Relaxed crystal structures

MgSiF6 (P42nm), relaxed in r2SCAN:
{"group": "P4_2nm", "cell": {"a": 4.585, "c": 8.312}, "sites": [["Si", "2a", 0, 0, 0], ["Mg", "2a", 0, 0, 0.3526], ["F", "4c", 0.2613, 0.2613, -0.0036], ["F", "4c", 0.3103, 0.3103, 0.361], ["F", "4c", 0.3237, 0.3237, 0.6511]]}

MgSiF6 (P312), relaxed in r2SCAN:
{"group": "P312", "cell": {"a": 4.807, "c": 21.477}, "sites": [["Si", "1a", 0, 0, 0], ["Mg", "2h", "1/3", "2/3", 0.0983], ["Si", "2i", "2/3", "1/3", 0.1986], ["Mg", "2g", 0, 0, 0.2986], ["Si", "2h", "1/3", "2/3", 0.3984], ["Mg", "1f", "2/3", "1/3", 0.5], ["F", "6l", 0.2788, 0.2949, 0.0459], ["F", "6l", 0.4044, 0.0273, 0.1531], ["F", "6l", 0.9288, 0.6386, 0.2442], ["F", "6l", 0.0699, 0.3622, 0.3528], ["F", "6l", 0.5997, 0.9727, 0.4439]]}
